Relaxed crystal structures

BOF (Pca21), relaxed in r2SCAN+D4:
{"group": "Pca2_1", "cell": {"a": 4.608, "b": 5.813, "c": 4.129}, "sites": [["B", "4a", 0.0922, 0.1122, 0], ["O", "4a", 0.1197, 0.056, 0.35], ["F", "4a", 0.9864, 0.6715, 0.4418]]}

BOF (Pna21), relaxed in r2SCAN+D4:
{"group": "Pna2_1", "cell": {"a": 9.202, "b": 3.489, "c": 4.34}, "sites": [["B", "4a", 0.0552, 0.0954, 0.3156], ["O", "4a", 0.0395, 0.0905, 0.0038], ["F", "4a", 0.1665, 0.294, 0.4249]]}

BOF (Pmn21), relaxed in r2SCAN+D4:
{"group": "Pmn2_1", "cell": {"a": 2.479, "b": 5.537, "c": 3.814}, "sites": [["B", "2a", 0, 0.1201, 0], ["O", "2a", 0, -0.072, 0.2924], ["F", "2a", 0, 0.34, 1.1396]]}
